Relaxed structures from a DFT study of the gas-phase abstraction TiF4 + H → TiF3 + HF

They can include metastable forms and fragments. Learned potentials proposed many of the starting structures.

The products' complex (4 F, 1 H and 1 Ti atoms, doublet), relaxed in ωB97X-D3(BJ):
6
pbc="F F F"
Ti 0.545 -0.205 0.26
F 0.572 -0.464 2.015
F -0.767 1.333 -0.297
F -1.063 -0.867 -0.591
F 1.98 -0.283 -0.782
H -1.267 0.488 -0.604

The reactants' complex (4 F, 1 H and 1 Ti atoms, doublet), relaxed in ωB97X-D3(BJ):
6
pbc="F F F"
Ti 0.501 0.292 -0.046
F -0.314 0.737 1.431
F -0.533 0.619 -1.412
F 0.901 -1.404 -0.006
F 1.965 1.227 -0.197
H -2.519 -1.47 0.229
